Relaxed point defects in Cu2BeSiTe4 (I-4)

Each is one defect in a periodic cell, named by the atoms that it adds and removes. Nearby atoms may have rearranged, and its site needn't be the most stable one. Unless it was free, the lattice is the bulk crystal's, which may come from another functional.

One Te vacancy (Be6Cu12Si6Te23, charge +2), relaxed in r2SCAN:
47
Lattice="2.9463 -8.8388 -5.7699 2.9463 8.8388 -5.7699 8.8388 -2.9463 5.7699" pbc="T T T"
Cu 5.919 -2.975 -8.73
Cu 5.555 3.239 -8.306
Be 9.138 -0.413 -8.245
Te 4.333 -4.415 -7.322
Te 4.385 1.336 -7.275
Te 7.349 -1.517 -7.207
Si 6.019 -5.678 -6.007
Cu 8.921 -2.947 -5.755
Cu 2.971 2.918 -5.814
Si 5.891 5.887 -5.767
Si 5.904 0.002 -5.732
Te 7.297 -4.404 -4.287
Te 4.455 -1.495 -4.273
Te 7.358 1.499 -4.282
Te 4.486 4.346 -4.31
Te 13.168 -4.437 -4.244
Te 10.395 -1.497 -4.246
Cu 8.833 -5.916 -2.929
Be 11.751 -2.993 -2.881
Be 5.88 -2.923 -2.915
Cu 2.955 0.04 -2.909
Cu 8.859 -0.003 -2.875
Be 5.958 2.965 -2.941
Te 10.374 -10.208 -1.49
Te 7.339 -7.425 -1.469
Te 4.497 -4.366 -1.472
Te 10.3 -4.382 -1.504
Te 1.477 -1.49 -1.495
Te 7.311 -1.506 -1.517
Te 4.471 1.547 -1.531
Te 10.384 1.523 -1.514
Te 7.35 4.37 -1.508
Cu 11.456 5.6 -0.267
Si 8.872 -8.828 0.044
Cu 5.926 -5.896 0.017
Cu 11.789 -5.844 -0.025
Si 8.809 -2.931 -0.02
Cu 5.91 0.031 -0.031
Si 8.843 2.906 -0.036
Te 10.283 -7.263 1.473
Te 7.399 -4.42 1.502
Te 4.364 -1.391 1.451
Te 10.265 -1.438 1.458
Te 7.407 1.433 1.467
Be 8.848 -0.01 2.809
Be 8.843 -5.844 2.879
Cu 5.893 -2.881 2.886

One Te vacancy (Be6Cu12Si6Te23, charge -2), loosely relaxed in r2SCAN:
47
Lattice="2.9463 -8.8388 -5.7699 2.9463 8.8388 -5.7699 8.8388 -2.9463 5.7699" pbc="T T T"
Cu 5.889 -3.016 -8.643
Be 8.918 -0.145 -8.501
Cu 5.633 3.137 -8.356
Te 7.371 -1.439 -7.29
Te 4.421 -4.508 -7.225
Te 4.365 1.333 -7.249
Cu 2.983 -2.953 -5.775
Cu 8.926 -2.905 -5.816
Cu 2.986 2.964 -5.783
Si 5.925 -0.011 -5.733
Cu 8.856 2.944 -5.651
Si 5.663 -6.17 -5.537
Te 7.32 -4.368 -4.481
Te 4.501 -1.529 -4.264
Te 10.419 -1.5 -4.28
Te 4.512 4.397 -4.296
Te 13.168 -4.447 -4.216
Te 7.339 1.504 -4.228
Cu 8.789 -5.845 -3.011
Be 5.988 -3.036 -2.98
Be 11.714 -2.997 -2.885
Cu 8.884 -0.026 -2.854
Cu 3.025 0.05 -2.895
Be 5.884 2.943 -2.863
Te 6.988 -7.171 -1.771
Te 4.612 -4.512 -1.584
Te 10.453 -10.224 -1.474
Te 10.314 -4.432 -1.496
Te 7.325 -1.552 -1.498
Te 4.467 1.584 -1.463
Te 10.39 1.559 -1.504
Te 7.396 4.385 -1.536
Te 1.469 -1.409 -1.448
Cu 11.445 5.613 -0.218
Si 8.783 -8.689 -0.129
Si 3.025 -2.965 -0.09
Si 8.864 -2.944 -0.02
Cu 5.906 0.023 -0.028
Si 8.828 2.916 -0.006
Te 10.302 -7.26 1.542
Te 7.444 -4.421 1.497
Te 4.362 -1.379 1.488
Te 10.307 -1.425 1.466
Te 7.415 1.42 1.501
Be 8.91 -5.805 2.901
Cu 5.957 -2.857 2.876
Be 8.914 0.019 2.894

One Te vacancy (Be6Cu12Si6Te23, charge +1, atomic moments summing to 0.6 μB), relaxed in r2SCAN:
47
Lattice="2.9463 -8.8388 -5.7699 2.9463 8.8388 -5.7699 8.8388 -2.9463 5.7699" pbc="T T T"
Cu 5.916 -2.978 -8.721
Be 9.143 -0.386 -8.282
Cu 5.564 3.238 -8.326
Te 4.4 -4.451 -7.298
Te 4.382 1.348 -7.27
Te 7.358 -1.489 -7.239
Cu 8.87 -2.957 -5.762
Cu 2.985 -2.913 -5.837
Cu 2.971 2.928 -5.793
Si 5.768 -5.984 -5.743
Si 5.912 0.004 -5.732
Si 11.814 0.008 -5.729
Te 7.263 -4.42 -4.335
Te 13.189 -4.42 -4.258
Te 4.469 -1.504 -4.286
Te 10.376 -1.506 -4.263
Te 7.342 1.516 -4.266
Te 4.494 4.362 -4.299
Cu 8.8 -5.876 -2.948
Be 11.755 -2.988 -2.895
Be 5.924 -2.941 -2.942
Cu 8.861 0.005 -2.881
Cu 2.989 0.052 -2.92
Be 5.913 2.954 -2.886
Te 10.373 -10.191 -1.507
Te 7.345 -7.417 -1.477
Te 4.505 -4.36 -1.488
Te 10.311 -4.382 -1.514
Te 1.494 -1.484 -1.511
Te 7.33 -1.515 -1.52
Te 10.386 1.533 -1.509
Te 4.454 1.561 -1.502
Te 7.352 4.383 -1.506
Cu 11.478 5.628 -0.286
Cu 5.934 0.054 -0.067
Cu 5.916 -5.898 0.019
Si 2.952 -2.952 -0.002
Si 8.835 -2.925 -0.024
Si 8.841 2.922 -0.028
Te 4.387 -1.382 1.43
Te 10.29 -7.254 1.454
Te 7.411 -4.42 1.491
Te 10.265 -1.426 1.474
Te 7.409 1.452 1.474
Be 8.875 0.052 2.844
Be 8.853 -5.843 2.877
Cu 5.899 -2.885 2.876

One Te vacancy (Be6Cu12Si6Te23, charge -1, atomic moments summing to 0.6 μB), relaxed in r2SCAN:
47
Lattice="2.9463 -8.8388 -5.7699 2.9463 8.8388 -5.7699 8.8388 -2.9463 5.7699" pbc="T T T"
Cu 5.893 -2.995 -8.645
Be 9.008 -0.213 -8.437
Cu 5.613 3.19 -8.361
Te 7.377 -1.44 -7.274
Te 4.374 1.355 -7.271
Te 4.441 -4.517 -7.237
Cu 8.852 -2.961 -5.787
Cu 3.016 -2.941 -5.829
Cu 8.853 2.936 -5.753
Cu 2.975 2.955 -5.794
Si 5.92 0.002 -5.744
Si 5.639 -6.186 -5.535
Te 7.269 -4.412 -4.394
Te 4.491 -1.513 -4.283
Te 10.368 -1.523 -4.286
Te 7.338 1.522 -4.263
Te 4.486 4.385 -4.282
Te 13.19 -4.427 -4.24
Cu 8.794 -5.851 -2.966
Be 5.958 -2.987 -2.958
Be 11.736 -2.985 -2.903
Cu 8.863 -0.005 -2.88
Cu 3.031 0.061 -2.898
Be 5.885 2.939 -2.863
Te 7.239 -7.355 -1.585
Te 10.404 -10.218 -1.526
Te 4.538 -4.404 -1.524
Te 10.33 -4.403 -1.507
Te 7.329 -1.529 -1.506
Te 1.482 -1.442 -1.491
Te 4.456 1.591 -1.455
Te 10.383 1.554 -1.519
Te 7.367 4.391 -1.526
Cu 11.471 5.639 -0.249
Si 8.851 -8.784 -0.014
Si 2.968 -2.956 -0.03
Si 8.863 -2.93 -0.026
Cu 5.923 0.046 -0.042
Si 8.835 2.933 -0.019
Te 4.372 -1.383 1.45
Te 10.316 -7.229 1.496
Te 7.429 -4.429 1.467
Te 10.299 -1.42 1.478
Te 7.419 1.448 1.491
Cu 5.919 -2.892 2.849
Be 8.88 -5.817 2.88
Be 8.908 0.052 2.878

One Cu vacancy (Be6Cu11Si6Te24, charge -1), relaxed in r2SCAN:
47
Lattice="2.9463 -8.8388 -5.7699 2.9463 8.8388 -5.7699 8.8388 -2.9463 5.7699" pbc="T T T"
Cu 5.899 -2.952 -8.656
Te 4.395 -4.485 -7.254
Te 7.408 -1.427 -7.256
Te 4.476 1.433 -7.331
Si 5.893 -5.933 -5.753
Cu 8.847 -2.955 -5.768
Si 5.853 -0.012 -5.791
Cu 2.997 2.9 -5.818
Cu 2.989 -8.779 -5.705
Te 7.32 -4.39 -4.284
Te 13.211 -4.378 -4.272
Te 4.468 -1.527 -4.267
Te 10.363 -1.514 -4.276
Te 7.303 1.501 -4.298
Te 4.476 4.388 -4.298
Te 4.445 -7.292 -4.197
Be 5.856 -8.818 -2.92
Cu 8.838 -5.894 -2.881
Be 5.875 -2.985 -2.861
Cu 2.947 -0.004 -2.884
Cu 8.835 0.007 -2.896
Be 5.894 2.943 -2.907
Be 11.8 -2.934 -2.849
Te 4.358 -4.386 -1.562
Te 10.349 -10.249 -1.477
Te 7.309 -7.413 -1.496
Te 10.358 -4.383 -1.475
Te 1.415 -1.497 -1.47
Te 7.332 -1.539 -1.502
Te 4.472 1.52 -1.499
Te 10.356 1.524 -1.496
Te 7.339 4.365 -1.503
Si 8.836 -8.8 0.019
Cu 5.84 -5.854 -0.045
Cu 11.76 -5.943 0.043
Si 8.84 -2.953 -0.004
Si 2.969 -2.944 -0.034
Cu 5.902 -0.014 0.002
Si 8.849 2.944 -0.003
Te 7.4 -4.453 1.477
Te 4.355 -1.425 1.492
Te 10.276 -1.437 1.476
Te 7.42 1.435 1.493
Te 10.273 -7.402 1.555
Be 8.855 -5.896 2.85
Cu 5.896 -2.923 2.874
Be 8.849 -0.008 2.884

One Be vacancy (Be5Cu12Si6Te24, charge -2), loosely relaxed in r2SCAN:
47
Lattice="2.9463 -8.8388 -5.7699 2.9463 8.8388 -5.7699 8.8388 -2.9463 5.7699" pbc="T T T"
Cu 5.892 -0.003 -11.536
Cu 5.924 -3.006 -8.714
Be 8.825 -0.035 -8.664
Cu 5.867 2.958 -8.603
Te 4.386 -4.485 -7.258
Te 7.428 -1.496 -7.277
Te 4.392 1.395 -7.215
Si 5.884 -5.975 -5.787
Cu 2.956 -2.957 -5.767
Cu 8.917 -3.014 -5.784
Si 5.989 -0.023 -5.765
Si 11.774 -0.003 -5.775
Si 5.81 5.908 -5.771
Cu 8.791 2.891 -5.744
Cu 3.001 3.009 -5.719
Te 7.288 -4.402 -4.294
Te 13.239 -4.394 -4.251
Te 4.473 -1.496 -4.29
Te 10.373 -1.518 -4.268
Te 4.58 4.378 -4.256
Te 4.428 -7.402 -4.232
Te 7.245 1.494 -4.248
Cu 8.837 -5.884 -2.896
Be 5.875 -2.956 -2.901
Be 11.821 -2.949 -2.882
Cu 2.985 0.048 -2.856
Cu 8.839 0.028 -2.923
Be 11.758 2.96 -2.892
Cu 8.8 5.899 -2.836
Te 10.35 -10.248 -1.495
Te 7.316 -7.42 -1.5
Te 10.349 -4.36 -1.49
Te 4.439 -4.34 -1.473
Te 1.422 -1.482 -1.54
Te 7.319 -1.512 -1.509
Te 10.367 1.526 -1.478
Te 4.461 1.625 -1.529
Te 7.336 4.276 -1.531
Si 8.819 -2.933 -0.006
Cu 5.834 0.052 -0.045
Si 8.846 3.007 -0.027
Te 10.251 -7.329 1.499
Te 7.379 -4.439 1.486
Te 4.363 -1.426 1.46
Te 10.268 -1.428 1.481
Te 7.423 1.455 1.467
Be 8.837 0.018 2.865

One Be vacancy (Be5Cu12Si6Te24, charge -1, atomic moments summing to 0.7 μB), loosely relaxed in r2SCAN:
47
Lattice="2.9463 -8.8388 -5.7699 2.9463 8.8388 -5.7699 8.8388 -2.9463 5.7699" pbc="T T T"
Cu 5.926 -3.011 -8.694
Be 8.827 -0.028 -8.656
Cu 5.871 2.954 -8.618
Te 4.389 -4.486 -7.256
Te 7.431 -1.483 -7.273
Te 4.392 1.398 -7.232
Si 5.889 -5.976 -5.778
Cu 2.956 -2.955 -5.767
Cu 8.91 -3.014 -5.789
Si 5.972 -0.017 -5.76
Si 11.774 0.002 -5.77
Cu 8.797 2.9 -5.753
Cu 2.962 2.98 -5.758
Si 5.837 5.899 -5.771
Te 7.295 -4.403 -4.296
Te 4.469 -1.492 -4.288
Te 10.366 -1.524 -4.275
Te 7.267 1.516 -4.256
Te 4.532 4.358 -4.298
Te 4.432 -7.407 -4.238
Te 13.254 -4.39 -4.249
Cu 8.836 -5.887 -2.897
Be 5.883 -2.952 -2.901
Be 11.812 -2.957 -2.869
Cu 8.845 0.025 -2.907
Cu 2.986 0.049 -2.839
Cu 8.803 5.894 -2.838
Te 10.344 -10.249 -1.494
Te 7.32 -7.415 -1.5
Te 4.447 -4.35 -1.49
Te 10.348 -4.369 -1.49
Te 1.427 -1.484 -1.526
Te 7.317 -1.506 -1.507
Te 10.352 1.544 -1.485
Te 4.468 1.636 -1.537
Te 7.342 4.279 -1.53
Cu 11.782 -11.782 -0.002
Si 8.823 -2.938 -0.002
Cu 5.829 0.052 -0.05
Si 8.839 3.011 -0.002
Te 10.255 -7.326 1.499
Te 7.383 -4.439 1.487
Te 4.37 -1.425 1.467
Te 10.267 -1.433 1.49
Te 7.418 1.448 1.469
Be 8.823 -5.875 2.887
Be 8.833 0.016 2.881

One Si vacancy (Be6Cu12Si5Te24, charge -4), loosely relaxed in r2SCAN:
47
Lattice="2.9463 -8.8388 -5.7699 2.9463 8.8388 -5.7699 8.8388 -2.9463 5.7699" pbc="T T T"
Cu 5.874 -0.009 -11.491
Cu 5.999 -2.907 -8.657
Be 8.834 -0.149 -8.642
Cu 5.787 2.901 -8.617
Te 4.411 -4.446 -7.274
Te 7.385 -1.337 -7.254
Te 4.384 1.329 -7.226
Si 5.896 -5.923 -5.783
Cu 8.773 -2.893 -5.831
Si 11.743 0.01 -5.751
Cu 3.001 2.885 -5.814
Si 5.904 5.847 -5.783
Cu 3.006 -2.899 -5.705
Cu 8.796 2.866 -5.666
Te 7.287 -4.376 -4.288
Te 4.559 -1.478 -4.312
Te 10.278 -1.472 -4.297
Te 7.208 1.445 -4.312
Te 4.497 4.36 -4.289
Te 4.479 -7.405 -4.24
Te 13.173 -4.37 -4.217
Cu 8.832 -5.87 -2.887
Be 5.741 -2.953 -2.923
Be 11.761 -2.78 -2.862
Cu 2.979 -0.091 -2.916
Cu 8.797 0.108 -2.895
Be 6.025 2.927 -2.94
Be 11.795 2.924 -2.879
Cu 8.845 5.883 -2.881
Te 10.353 -10.245 -1.484
Te 7.319 -7.43 -1.511
Te 4.449 -4.444 -1.468
Te 10.359 -4.347 -1.491
Te 7.338 -1.554 -1.538
Te 1.422 -1.528 -1.46
Te 4.463 1.531 -1.544
Te 10.375 1.517 -1.454
Te 7.315 4.4 -1.453
Cu 5.927 0.006 -0.058
Si 8.832 -2.948 -0.001
Si 8.869 2.988 -0.026
Te 4.42 -1.448 1.426
Te 10.27 -7.316 1.458
Te 7.416 -4.485 1.5
Te 10.272 -1.446 1.508
Te 7.429 1.454 1.472
Be 8.866 0.011 2.88

One Si vacancy (Be6Cu12Si5Te24, charge -3, atomic moments summing to 0.7 μB), loosely relaxed in r2SCAN:
47
Lattice="2.9463 -8.8388 -5.7699 2.9463 8.8388 -5.7699 8.8388 -2.9463 5.7699" pbc="T T T"
Cu 5.877 -0.014 -11.502
Cu 5.983 -2.925 -8.651
Be 8.82 -0.104 -8.653
Cu 5.8 2.927 -8.647
Te 4.402 -4.455 -7.265
Te 7.371 -1.351 -7.274
Te 4.421 1.348 -7.261
Si 5.91 -5.92 -5.791
Cu 8.774 -2.882 -5.812
Si 11.749 0.009 -5.756
Cu 3.02 2.883 -5.799
Si 5.903 5.857 -5.782
Cu 3.007 -2.899 -5.701
Cu 8.794 2.873 -5.673
Te 4.472 -7.391 -4.263
Te 7.289 -4.371 -4.285
Te 4.564 -1.464 -4.331
Te 10.291 -1.467 -4.276
Te 7.209 1.456 -4.321
Te 4.505 4.359 -4.275
Te 13.185 -4.387 -4.232
Cu 8.83 -5.871 -2.889
Be 5.734 -2.945 -2.926
Be 11.777 -2.832 -2.857
Cu 2.982 -0.09 -2.917
Cu 8.776 0.097 -2.891
Be 6.028 2.926 -2.92
Be 11.789 2.925 -2.871
Te 10.352 -10.253 -1.483
Te 7.315 -7.423 -1.505
Te 4.45 -4.433 -1.469
Te 10.358 -4.358 -1.486
Te 7.324 -1.556 -1.531
Te 1.426 -1.529 -1.465
Te 4.471 1.523 -1.541
Te 10.368 1.497 -1.459
Te 7.318 4.409 -1.451
Si 8.83 -2.947 0
Cu 5.917 -0.003 -0.041
Si 8.857 2.97 -0.012
Te 4.405 -1.446 1.449
Te 10.263 -7.304 1.456
Te 7.413 -4.483 1.497
Te 10.277 -1.45 1.505
Te 7.423 1.446 1.48
Cu 5.901 -2.955 2.886
Be 8.864 0.005 2.885

One interstitial Te atom (Be6Cu12Si6Te25, charge -2), loosely relaxed in r2SCAN:
49
Lattice="2.9463 -8.8388 -5.7699 2.9463 8.8388 -5.7699 8.8388 -2.9463 5.7699" pbc="T T T"
Cu 5.991 -2.47 -9.151
Be 8.897 -0.144 -8.578
Cu 5.934 2.869 -8.609
Te 7.401 -1.515 -7.241
Te 4.373 1.419 -7.215
Te 4.781 -4.238 -6.344
Cu 8.926 -3.008 -5.766
Si 5.893 -0.017 -5.758
Si 5.916 5.789 -5.81
Cu 8.822 2.91 -5.741
Si 6.156 -5.971 -5.435
Cu 2.866 -2.817 -5.407
Te 13.311 -3.84 -4.663
Te 10.361 -1.496 -4.264
Te 7.259 1.544 -4.256
Te 4.403 4.413 -4.307
Te 4.626 -7.467 -4.131
Te 7.567 -4.378 -4.065
Te 4.455 -1.312 -4.086
Te 12.663 -6.842 -3.23
Be 5.922 -2.965 -2.95
Be 11.89 -2.935 -2.963
Cu 8.816 0.027 -2.917
Cu 2.673 0.157 -2.907
Be 11.724 2.887 -2.871
Cu 8.901 -6.064 -2.755
Be 5.839 3.005 -2.848
Te 10.45 -10.111 -1.627
Te 7.361 -1.609 -1.568
Te 4.288 1.571 -1.581
Te 10.555 -4.547 -1.544
Te 4.526 -4.403 -1.547
Te 1.457 -1.594 -1.528
Te 10.289 1.536 -1.499
Te 7.399 4.328 -1.479
Te 7.315 -7.499 -1.411
Cu 5.543 -0.277 -0.352
Si 8.885 -3.118 -0.157
Cu 0.345 0.322 -0.243
Si 8.891 -8.878 0.005
Cu 11.725 0.004 -0.037
Si 8.848 2.864 0.245
Te 6.803 1.292 1.104
Te 10.064 -1.437 1.318
Te 7.433 -4.49 1.46
Te 4.368 -1.561 1.455
Te 10.246 -7.396 1.592
Be 8.378 0.061 2.349
Cu 5.965 -2.947 2.917

One interstitial Te atom (Be6Cu12Si6Te25, charge -1, atomic moments summing to 0.6 μB), relaxed in r2SCAN:
49
Lattice="2.9463 -8.8388 -5.7699 2.9463 8.8388 -5.7699 8.8388 -2.9463 5.7699" pbc="T T T"
Cu 6.034 -2.562 -9.016
Be 8.89 -0.06 -8.607
Cu 5.91 2.901 -8.639
Te 7.466 -1.446 -7.216
Te 4.398 1.421 -7.219
Te 4.913 -4.053 -6.393
Si 5.923 0.009 -5.755
Cu 8.825 2.915 -5.754
Si 5.883 5.822 -5.799
Cu 8.924 -2.986 -5.733
Si 6.158 -5.967 -5.518
Cu 2.876 -2.792 -5.434
Te 13.339 -3.948 -4.53
Te 4.43 4.376 -4.299
Te 4.579 -7.428 -4.201
Te 10.381 -1.494 -4.249
Te 7.298 1.543 -4.248
Te 7.515 -4.376 -4.085
Te 4.479 -1.322 -4.104
Te 12.598 -6.986 -3.154
Be 5.896 -2.961 -2.912
Be 11.879 -2.932 -2.927
Cu 8.838 0.028 -2.904
Cu 2.691 0.111 -2.939
Be 11.729 2.901 -2.888
Be 5.887 2.995 -2.854
Cu 8.847 5.867 -2.877
Cu 8.913 -6.044 -2.816
Te 10.374 -10.182 -1.605
Te 7.368 -1.605 -1.576
Te 4.301 1.561 -1.629
Te 10.506 -4.516 -1.541
Te 4.483 -4.395 -1.52
Te 1.438 -1.58 -1.534
Te 10.328 1.525 -1.491
Te 7.387 4.332 -1.453
Te 7.332 -7.452 -1.441
Cu 5.556 -0.267 -0.358
Cu 0.238 0.252 -0.211
Si 8.861 -3.114 -0.146
Si 8.868 -8.865 -0.006
Cu 11.74 -0.017 -0.021
Si 8.884 2.883 0.189
Te 6.868 1.303 1.082
Te 10.07 -1.461 1.318
Te 7.414 -4.487 1.46
Te 4.342 -1.519 1.462
Te 10.244 -7.37 1.555
Be 8.34 -0.067 2.366

One interstitial Be atom (Be7Cu12Si6Te24, charge +2), loosely relaxed in r2SCAN:
49
Lattice="2.9463 -8.8388 -5.7699 2.9463 8.8388 -5.7699 8.8388 -2.9463 5.7699" pbc="T T T"
Cu 5.893 -2.924 -8.675
Cu 5.843 2.954 -8.675
Be 8.757 0.053 -8.602
Te 4.429 -4.464 -7.25
Te 7.381 -1.423 -7.251
Te 4.371 1.427 -7.259
Cu 2.975 -2.957 -5.757
Cu 8.849 -2.937 -5.785
Si 5.879 0.006 -5.768
Cu 2.947 2.939 -5.763
Cu 8.808 2.952 -5.775
Si 5.87 5.814 -5.835
Cu 2.986 8.773 -5.752
Si 5.913 -5.904 -5.748
Si 11.706 0.036 -5.746
Te 4.43 -7.384 -4.286
Te 7.323 -4.36 -4.28
Te 13.198 -4.38 -4.283
Te 4.46 -1.489 -4.268
Te 10.335 -1.516 -4.266
Te 7.313 1.511 -4.28
Te 4.459 4.382 -4.268
Be 5.871 -2.937 -2.896
Be 11.789 -2.931 -2.896
Cu 2.965 0.027 -2.862
Cu 8.83 0.016 -2.889
Be 5.909 2.945 -2.899
Be 11.786 2.944 -2.878
Cu 8.792 -5.84 -2.829
Te 10.363 -10.234 -1.46
Te 7.297 -7.395 -1.494
Te 4.457 -4.398 -1.535
Te 10.394 -4.382 -1.499
Te 1.452 -1.529 -1.51
Te 7.346 -1.52 -1.456
Te 4.505 1.509 -1.456
Te 10.365 1.508 -1.505
Te 7.348 4.395 -1.52
Si 8.884 2.966 -0.063
Si 8.888 -2.974 -0.029
Cu 5.932 0 0.119
Te 10.24 -7.314 1.466
Te 7.414 -4.45 1.456
Te 4.265 -1.428 1.504
Te 10.246 -1.437 1.5
Te 7.427 1.514 1.563
Be 6.911 -1.235 1.696
Cu 5.925 -2.903 2.836
Be 8.876 0.043 2.915

One interstitial Be atom (Be7Cu12Si6Te24, charge +1, atomic moments summing to 0.5 μB), loosely relaxed in r2SCAN:
49
Lattice="2.9463 -8.8388 -5.7699 2.9463 8.8388 -5.7699 8.8388 -2.9463 5.7699" pbc="T T T"
Cu 5.88 -2.918 -8.676
Be 8.771 0.064 -8.597
Te 4.392 -4.471 -7.278
Te 4.386 1.43 -7.283
Te 7.383 -1.419 -7.249
Si 5.897 -5.874 -5.769
Cu 2.962 -2.959 -5.768
Cu 8.834 -2.932 -5.761
Si 5.874 0.008 -5.769
Cu 8.829 2.926 -5.756
Cu 2.982 2.958 -5.788
Si 5.878 5.836 -5.834
Si 11.728 -0.011 -5.718
Te 4.443 -7.378 -4.3
Te 7.325 -4.37 -4.264
Te 13.208 -4.344 -4.299
Te 4.475 -1.516 -4.275
Te 7.303 1.511 -4.267
Te 4.463 4.4 -4.277
Te 10.296 -1.507 -4.219
Cu 2.935 -5.871 -2.899
Be 5.895 -2.944 -2.889
Be 11.76 -2.946 -2.879
Cu 3.01 0.001 -2.862
Be 5.89 2.949 -2.897
Be 11.795 2.933 -2.884
Cu 8.82 -5.848 -2.832
Cu 8.809 0.034 -2.84
Te 10.333 -10.234 -1.533
Te 7.323 -7.409 -1.479
Te 4.481 -4.393 -1.508
Te 10.361 -4.358 -1.46
Te 1.458 -1.526 -1.522
Te 4.492 1.528 -1.452
Te 10.359 1.535 -1.489
Te 7.311 4.388 -1.501
Te 7.33 -1.513 -1.445
Cu 0.029 -0.017 -0.037
Si 8.867 2.986 -0.04
Si 8.851 -2.906 0.059
Cu 5.917 0.017 0.109
Te 10.248 -7.324 1.482
Te 7.415 -4.479 1.488
Te 4.271 -1.415 1.507
Te 10.354 -1.428 1.499
Te 7.44 1.511 1.533
Be 6.905 -1.329 1.631
Cu 5.863 -2.956 2.829
Be 8.881 -0.027 2.807

One interstitial Si atom (Be6Cu12Si7Te24, charge +2), relaxed in r2SCAN:
49
Lattice="2.9463 -8.8388 -5.7699 2.9463 8.8388 -5.7699 8.8388 -2.9463 5.7699" pbc="T T T"
Cu 5.894 -2.926 -8.698
Te 7.413 -1.416 -7.278
Te 4.408 1.455 -7.266
Te 4.347 -4.445 -7.172
Cu 8.865 -2.954 -5.806
Si 5.905 0.012 -5.78
Cu 2.971 2.964 -5.753
Si 5.943 -5.894 -5.74
Te 4.479 -7.381 -4.281
Te 7.328 -4.336 -4.294
Te 13.224 -4.261 -4.301
Te 4.482 -1.479 -4.286
Te 10.382 -1.512 -4.32
Te 7.354 1.515 -4.301
Te 4.62 4.387 -4.285
Be 5.898 -8.84 -2.921
Cu 2.955 -5.867 -2.908
Cu 8.781 -5.848 -2.873
Be 5.895 -2.924 -2.912
Be 11.768 -2.885 -2.861
Cu 2.998 0.006 -2.868
Cu 8.867 -0.019 -2.937
Be 5.99 2.886 -2.817
Te 10.393 1.531 -1.617
Te 10.351 -10.251 -1.521
Te 7.313 -7.418 -1.513
Te 4.477 -4.356 -1.527
Te 10.345 -4.349 -1.527
Te 1.432 -1.492 -1.529
Te 7.326 -1.487 -1.531
Te 4.473 1.536 -1.489
Te 7.389 4.372 -1.489
Si 8.798 -2.954 -0.081
Si 3.002 -2.871 -0.092
Si 8.844 -8.826 -0.037
Cu 5.906 -5.873 -0.024
Cu 11.754 -5.799 0.026
Cu 5.9 -0.009 -0.011
Cu 0.041 0.057 -0.038
Si 8.894 2.905 0.032
Te 10.29 -7.325 1.445
Si 10.593 1.473 1.443
Te 7.417 -4.432 1.46
Te 10.249 -1.497 1.497
Te 4.382 -1.428 1.479
Te 7.326 1.48 1.5
Be 8.898 -5.853 2.784
Cu 5.905 -2.932 2.859
Be 8.804 0.034 2.865

One interstitial Si atom (Be6Cu12Si7Te24, charge +1, atomic moments summing to 0.6 μB), relaxed in r2SCAN:
49
Lattice="2.9463 -8.8388 -5.7699 2.9463 8.8388 -5.7699 8.8388 -2.9463 5.7699" pbc="T T T"
Cu 5.853 -2.908 -8.728
Te 7.413 -1.428 -7.283
Te 4.339 -4.442 -7.178
Te 4.41 1.479 -7.235
Cu 3.022 -8.751 -5.803
Si 5.94 -5.876 -5.754
Cu 8.89 -2.972 -5.832
Si 5.907 0.007 -5.779
Cu 2.946 3.006 -5.768
Te 4.509 -7.364 -4.269
Te 7.328 -4.323 -4.306
Te 13.247 -4.162 -4.27
Te 4.47 -1.466 -4.28
Te 10.389 -1.522 -4.335
Te 7.341 1.507 -4.285
Te 4.639 4.41 -4.268
Cu 8.857 -0.047 -2.957
Be 5.914 -8.847 -2.914
Cu 2.959 -5.868 -2.902
Cu 8.745 -5.855 -2.869
Be 5.894 -2.921 -2.918
Cu 2.948 0.034 -2.899
Cu 8.849 5.88 -2.881
Be 11.787 -2.855 -2.85
Be 6 2.914 -2.807
Te 10.403 1.506 -1.672
Te 10.345 -4.36 -1.551
Te 10.367 -10.252 -1.524
Te 7.3 -7.423 -1.485
Te 4.488 -4.356 -1.523
Te 1.448 -1.499 -1.511
Te 7.328 -1.505 -1.528
Te 4.455 1.544 -1.516
Te 7.435 4.316 -1.443
Si 8.785 -3.006 -0.073
Si 3.028 -2.876 -0.059
Si 8.857 -8.831 -0.036
Cu 5.89 -5.884 -0.005
Cu 11.757 -5.791 0.02
Cu 5.875 -0.007 -0.047
Si 8.97 2.853 0.134
Te 10.307 -7.324 1.437
Te 10.203 -1.503 1.443
Si 10.545 1.5 1.384
Te 7.408 -4.469 1.481
Te 4.419 -1.42 1.49
Te 7.259 1.457 1.499
Be 8.913 -5.875 2.798
Be 8.782 0.047 2.827

Te in place of one Cu atom (Be6Cu11Si6Te25, charge +3), loosely relaxed in r2SCAN:
48
Lattice="2.9463 -8.8388 -5.7699 2.9463 8.8388 -5.7699 8.8388 -2.9463 5.7699" pbc="T T T"
Cu 5.955 -2.992 -8.6
Be 8.881 -0.045 -8.603
Cu 5.851 2.986 -8.587
Te 7.415 -1.417 -7.261
Te 4.376 1.415 -7.259
Te 4.368 -4.47 -7.242
Si 5.987 -5.823 -5.842
Cu 2.954 -2.917 -5.774
Cu 8.848 -2.943 -5.78
Si 5.904 0.006 -5.779
Cu 2.946 2.921 -5.759
Si 11.681 0.063 -5.719
Cu 8.831 2.936 -5.724
Si 5.954 5.798 -5.717
Te 7.337 -4.357 -4.262
Te 4.49 -1.509 -4.301
Te 10.328 -1.521 -4.265
Te 7.317 1.5 -4.279
Te 4.453 4.355 -4.276
Te 4.624 -7.196 -4.11
Te 12.994 -4.622 -4.055
Cu 3.009 0.058 -2.952
Cu 8.838 -5.856 -2.887
Be 5.906 -2.918 -2.884
Cu 8.835 0.006 -2.889
Be 5.894 2.928 -2.914
Be 11.763 2.883 -2.948
Cu 8.774 5.852 -2.932
Be 11.709 -2.903 -2.816
Te 10.092 -10.03 -1.699
Te 1.713 -1.732 -1.697
Te 7.31 -7.357 -1.504
Te 4.502 -4.383 -1.49
Te 10.312 -4.361 -1.451
Te 7.33 -1.505 -1.489
Te 4.492 1.511 -1.496
Te 10.38 1.494 -1.507
Te 7.293 4.369 -1.511
Si 8.785 2.875 -0.106
Si 8.809 -2.929 0.015
Cu 5.897 -0.017 -0.001
Te 11.754 5.862 0.002
Te 10.284 -7.345 1.454
Te 7.417 -4.456 1.512
Te 4.356 -1.429 1.471
Te 10.252 -1.432 1.501
Te 7.383 1.46 1.483
Be 8.882 0.066 2.811
